Relaxed crystal structures

LaHfSbO5 (P4/mmm), relaxed in r2SCAN+rVV10:
{"group": "P4/mmm", "cell": {"a": 5.683, "c": 8.501}, "sites": [["La", "2e", 0, 0.5, 0.5], ["Hf", "2g", 0, 0, 0.2281], ["Sb", "2h", 0.5, 0.5, 0.2576], ["O", "1a", 0, 0, 0], ["O", "1d", 0.5, 0.5, 0.5], ["O", "8r", 0.2366, 0.2366, 0.3161]]}

LaHfSbO5 (C2/m), relaxed in r2SCAN+rVV10:
{"group": "C2/m", "cell": {"a": 17.555, "b": 3.609, "c": 7.832, "beta": 112.65}, "sites": [["La", "2a", 0, 0, 0], ["La", "2c", 0, 0, 0.5], ["Hf", "4i", 0.1623, 0.5, 0.3923], ["Sb", "4i", 0.1594, 0.5, 0.8843], ["O", "4i", 0.1076, 0.5, 0.0836], ["O", "4i", 0.1052, 0.5, 0.5922], ["O", "4i", 0.0814, 0, 0.3218], ["O", "4i", 0.0974, 0, 0.8312], ["O", "4i", 0.2315, 0, 0.3748]]}

LaHfSbO5 (C2221), no spin, relaxed in r2SCAN+rVV10:
{"group": "C222_1", "cell": {"a": 5.525, "b": 15.947, "c": 5.383}, "sites": [["La", "4b", 0, 0.2485, 0.25], ["Hf", "4b", 0, 0.914, 0.25], ["Sb", "4b", 0, 0.5944, 0.25], ["O", "4a", 0.9123, 0, 0], ["O", "8c", 0.2235, 0.3384, 0.9764], ["O", "8c", 0.2431, 0.144, 0.9792]]}

LaHfSbO5 (P2/m), relaxed in r2SCAN+rVV10:
{"group": "P2/m", "cell": {"a": 5.486, "b": 5.528, "c": 8.121, "beta": 101.5}, "sites": [["La", "1a", 0, 0, 0], ["La", "1e", 0.5, 0.5, 0], ["Hf", "2m", 0.4329, 0, 0.7329], ["Sb", "2n", 0.1061, 0.5, 0.3254], ["O", "1d", 0.5, 0, 0], ["O", "1g", 0.5, 0, 0.5], ["O", "4o", 0.1771, 0.2616, 0.7761], ["O", "4o", 0.2875, 0.2663, 0.1926]]}

LaHfSbO5 (P21/c), relaxed in r2SCAN+rVV10:
{"group": "P2_1/a", "cell": {"a": 6.977, "b": 9.869, "c": 6.597, "beta": 91.26}, "sites": [["La", "4e", 0.0801, 0.172, 0.0408], ["Hf", "4e", 0.008, 0.5014, 0.2407], ["Sb", "4e", 0.4228, 0.3397, 0.5484], ["O", "4e", 0.002, -0.0272, 0.2401], ["O", "4e", 0.1652, 0.431, 0.0039], ["O", "4e", 0.1606, 0.4247, 0.5095], ["O", "4e", 0.3669, 0.1757, 0.2255], ["O", "4e", 0.3616, 0.2004, 0.7643]]}

LaHfSbO5 (P21/c), relaxed in r2SCAN+rVV10:
{"group": "P2_1/c", "cell": {"a": 15.608, "b": 5.378, "c": 5.369, "beta": 92.1}, "sites": [["Hf", "4e", 0.0709, -0.0383, 0.2523], ["La", "4e", 0.2398, 0.5014, 0.2154], ["Sb", "4e", 0.4111, -0.0004, 0.2407], ["O", "4e", 0.0213, 0.2423, 0.5018], ["O", "4e", 0.1377, 0.704, 0.4703], ["O", "4e", 0.1877, 0.1239, 0.3071], ["O", "4e", 0.3581, 0.255, 0.485], ["O", "4e", 0.3524, 0.7511, 0.4812]]}

LaHfSbO5 (Pca21), relaxed in r2SCAN+rVV10:
{"group": "Pca2_1", "cell": {"a": 5.564, "b": 15.578, "c": 5.425}, "sites": [["Hf", "4a", 0.5645, 0.0778, 0.299], ["La", "4a", 0.4918, 0.2431, 0.7373], ["Sb", "4a", -0.0024, 0.4122, 0.7398], ["O", "4a", 0.3402, 0.1723, 0.3921], ["O", "4a", 0.6964, 0.1559, 0.0234], ["O", "4a", 0.3483, 0.9953, 0.1114], ["O", "4a", 0.2407, 0.3596, 0.4938], ["O", "4a", 0.7431, 0.3567, 0.4862]]}

HfO2 (Pbcn), no spin, relaxed in r2SCAN+rVV10:
{"group": "Pbcn", "cell": {"a": 4.901, "b": 5.713, "c": 5.204}, "sites": [["Hf", "4c", 0, 0.18, 0.25], ["O", "8d", 0.2737, 0.395, 0.4235]]}

LaHfSbO5 (P42mc), no spin, relaxed in r2SCAN+rVV10:
{"group": "P4_2mc", "cell": {"a": 7.64, "c": 16.013}, "sites": [["La", "4d", 0.2407, 0, 0], ["La", "4e", 0.2439, 0.5, 0.3327], ["Hf", "4d", 0.2468, 0, 0.3342], ["Hf", "4e", 0.2555, 0.5, 0.9886], ["Sb", "4d", 0.2601, 0, 0.6669], ["Sb", "4e", 0.2485, 0.5, 0.66], ["O", "2a", 0, 0, 0.1016], ["O", "2a", 0, 0, 0.3979], ["O", "2b", 0.5, 0.5, 0.4259], ["O", "2c", 0, 0.5, 0.0036], ["O", "2c", 0, 0.5, 0.2443], ["O", "2c", 0, 0.5, 0.4198], ["O", "2c", 0, 0.5, 0.6174], ["O", "2c", 0, 0.5, 0.8034], ["O", "8f", 0.1903, 0.1918, 0.2458], ["O", "8f", 0.2236, 0.2779, 0.9116], ["O", "8f", 0.2998, 0.3195, 0.5752]]}

LaHfSbO5 (P21/c), relaxed in r2SCAN+rVV10:
{"group": "P2_1/n", "cell": {"a": 5.231, "b": 15.164, "c": 5.549, "beta": 92.96}, "sites": [["La", "4e", 0.7324, 0.0902, 0.5091], ["Hf", "4e", 0.2473, 0.0723, 0.9842], ["Sb", "4e", 0.6656, 0.2531, 0.9747], ["O", "4e", 0.4672, 0.1711, 0.193], ["O", "4e", 0.9147, 0.1607, 0.9197], ["O", "4e", 0.3785, 0.1677, 0.7099], ["O", "4e", 0.0004, 0.0129, 0.234], ["O", "4e", 0.4945, 0.9969, 0.2232]]}

LaHfSbO5 (P-4), relaxed in r2SCAN+rVV10:
{"group": "P-4", "cell": {"a": 7.639, "c": 15.799}, "sites": [["Hf", "4h", 0.5004, 0.2517, 0.0871], ["La", "4h", -0.0028, 0.251, 0.0836], ["Hf", "4h", 0.2435, 0.0023, 0.2501], ["La", "4h", 0.2506, 0.496, 0.2516], ["Sb", "4h", 0.0108, 0.2641, 0.4216], ["Sb", "4h", 0.5209, 0.2517, 0.4192], ["O", "4h", 0.3018, 0.301, -0.0005], ["O", "1a", 0, 0, 0], ["O", "2g", 0, 0.5, 0.9613], ["O", "4h", 0.282, 0.2178, 0.1688], ["O", "4h", 0.2849, 0.7832, 0.1705], ["O", "2g", 0, 0.5, 0.1679], ["O", "2e", 0, 0, 0.188], ["O", "2f", 0.5, 0.5, 0.1439], ["O", "4h", 0.2043, 0.2036, 0.3404], ["O", "4h", 0.1714, 0.8139, 0.3407], ["O", "2g", 0, 0.5, 0.73], ["O", "2g", 0, 0.5, 0.3475], ["O", "2f", 0.5, 0.5, 0.3572], ["O", "4h", 0.3667, 0.2855, 0.518], ["O", "1b", 0, 0, 0.5]]}

LaHfSbO5 (P2), relaxed in r2SCAN+rVV10:
{"group": "P2", "cell": {"a": 7.614, "b": 16.298, "c": 7.62, "beta": 90.09}, "sites": [["La", "2e", 0.0005, 0, 0.2514], ["La", "2e", 0.2491, 0.836, 0.9992], ["La", "2e", 0.2527, 0.1646, 0.5008], ["La", "2e", 0.4977, 0.3287, 0.2428], ["Hf", "2e", 0.001, 0.3238, 0.2531], ["Hf", "2e", 0.2465, 0.8377, 0.5], ["Hf", "2e", 0.2519, 0.166, 0.9996], ["Hf", "2e", 0.5, 0.9982, 0.2494], ["Sb", "2e", 0.0038, 0.6759, 0.7536], ["Sb", "2e", 0.2538, 0.4892, 0.497], ["Sb", "2e", 0.2551, 0.5049, 0.9868], ["Sb", "2e", 0.4918, 0.6658, 0.2461], ["O", "1a", 0, 0.1216, 0], ["O", "1a", 0, 0.3496, 0], ["O", "1a", 0, 0.7518, 0], ["O", "1a", 0, 0.9211, 0], ["O", "1b", 0, 0.0843, 0.5], ["O", "1b", 0, 0.2662, 0.5], ["O", "1b", 0, 0.6452, 0.5], ["O", "1b", 0, 0.8959, 0.5], ["O", "1c", 0.5, 0.2268, 0], ["O", "1c", 0.5, 0.4419, 0], ["O", "1c", 0.5, 0.7231, 0], ["O", "1c", 0.5, 0.945, 0], ["O", "1d", 0.5, 0.0504, 0.5], ["O", "1d", 0.5, 0.2547, 0.5], ["O", "1d", 0.5, 0.4415, 0.5], ["O", "1d", 0.5, 0.8139, 0.5], ["O", "2e", 0.1982, 0.7539, 0.292], ["O", "2e", 0.2003, 0.4106, 0.6865], ["O", "2e", 0.2036, 0.7546, 0.709], ["O", "2e", 0.2063, 0.4082, 0.3086], ["O", "2e", 0.2171, 0.2469, 0.2152], ["O", "2e", 0.2173, 0.2478, 0.7851], ["O", "2e", 0.2863, 0.9197, 0.2886], ["O", "2e", 0.2857, 0.92, 0.7111], ["O", "2e", 0.301, 0.0837, 0.1992], ["O", "2e", 0.3007, 0.0839, 0.7999], ["O", "2e", 0.3093, 0.5885, 0.1642], ["O", "2e", 0.3398, 0.5729, 0.7907]]}

LaHfSbO5 (P21/c), relaxed in r2SCAN+rVV10:
{"group": "P2_1/c", "cell": {"a": 9.603, "b": 5.785, "c": 8.133, "beta": 102.26}, "sites": [["La", "4e", 0.3459, 0.7502, 0.4599], ["Hf", "4e", 0.338, 0.2503, 0.2102], ["Sb", "4e", 0.0439, 0.7404, 0.13], ["O", "4e", 0.4929, 0.5125, 0.2926], ["O", "4e", 0.2189, -0.036, 0.147], ["O", "4e", 0.2035, 0.5162, 0.2198], ["O", "4e", 0.3697, 0.1732, 0.4681], ["O", "4e", 0.0935, 0.848, 0.4037]]}

Sb2O3 (Fd-3m), no spin, relaxed in r2SCAN+rVV10:
{"group": "Fd-3m", "origin": 1, "cell": {"a": 11.095}, "sites": [["Sb", "32e", 0.8841, 0.8841, 0.8841], ["O", "48f", 0.1873, 0, 0]]}

LaHfSbO5 (P21/c), relaxed in r2SCAN+rVV10:
{"group": "P2_1/c", "cell": {"a": 5.546, "b": 14.149, "c": 12.981, "beta": 109.91}, "sites": [["La", "4e", 0.0349, 0.2174, 0.2476], ["La", "4e", 0.3253, 0.5676, 0.0793], ["Hf", "4e", 0.0831, 0.5358, 0.797], ["Hf", "4e", 0.281, 0.1859, 0.5377], ["Sb", "4e", 0.243, 0.6683, 0.571], ["Sb", "4e", 0.4278, 0.0841, 0.1199], ["O", "4e", 0.0625, 0.6248, 0.6728], ["O", "4e", 0.0737, 0.1773, 0.0638], ["O", "4e", 0.1004, 0.1352, 0.6438], ["O", "4e", 0.0989, 0.7087, 0.0915], ["O", "4e", 0.1402, 0.0517, 0.438], ["O", "4e", 0.2205, 0.5563, 0.2662], ["O", "4e", 0.3002, 0.0686, 0.2454], ["O", "4e", 0.4154, 0.2182, 0.4131], ["O", "4e", 0.4294, 0.5886, 0.9002], ["O", "4e", 0.4517, 0.7177, 0.3563]]}

LaBiHfO5 (P21/c), no spin, relaxed in r2SCAN+rVV10:
{"group": "P2_1/c", "cell": {"a": 5.581, "b": 14.195, "c": 13.112, "beta": 109.1}, "sites": [["La", "4e", 0.0294, 0.2175, 0.2485], ["La", "4e", 0.3236, 0.5649, 0.0806], ["Hf", "4e", 0.0886, 0.5368, 0.8006], ["Hf", "4e", 0.2802, 0.1849, 0.537], ["Bi", "4e", 0.2626, 0.6708, 0.5652], ["Bi", "4e", 0.4237, 0.0805, 0.1176], ["O", "4e", 0.0824, 0.6249, 0.6797], ["O", "4e", 0.0871, 0.182, 0.0702], ["O", "4e", 0.1166, 0.133, 0.6469], ["O", "4e", 0.0922, 0.7055, 0.0879], ["O", "4e", 0.1431, 0.0514, 0.4408], ["O", "4e", 0.2086, 0.5564, 0.2624], ["O", "4e", 0.3026, 0.0688, 0.2522], ["O", "4e", 0.4114, 0.2205, 0.4096], ["O", "4e", 0.4256, 0.5896, 0.9055], ["O", "4e", 0.4335, 0.7188, 0.3685]]}

LaBiHfO5 (P-4), no spin, relaxed in r2SCAN+rVV10:
{"group": "P-4", "cell": {"a": 7.651, "c": 16.195}, "sites": [["La", "4h", 0.0037, 0.2505, 0.0818], ["La", "4h", 0.2499, 0.505, 0.246], ["Bi", "4h", 0.0081, 0.7363, 0.4193], ["Bi", "4h", 0.2446, 0.5132, 0.59], ["Hf", "4h", 0.0042, 0.2455, 0.7551], ["Hf", "4h", 0.2517, 0.5006, 0.9158], ["O", "1a", 0, 0, 0], ["O", "1b", 0, 0, 0.5], ["O", "2e", 0, 0, 0.1867], ["O", "2f", 0.5, 0.5, 0.1386], ["O", "2f", 0.5, 0.5, 0.3468], ["O", "2g", 0, 0.5, 0.1627], ["O", "2g", 0, 0.5, 0.3361], ["O", "2g", 0, 0.5, 0.7247], ["O", "2g", 0, 0.5, 0.9639], ["O", "4h", 0.1813, 0.8164, 0.6655], ["O", "4h", 0.2074, 0.2205, 0.6674], ["O", "4h", 0.2123, 0.7101, 0.833], ["O", "4h", 0.2156, 0.2849, 0.8356], ["O", "4h", 0.2768, 0.354, 0.483], ["O", "4h", 0.2988, 0.3001, 0.0009]]}
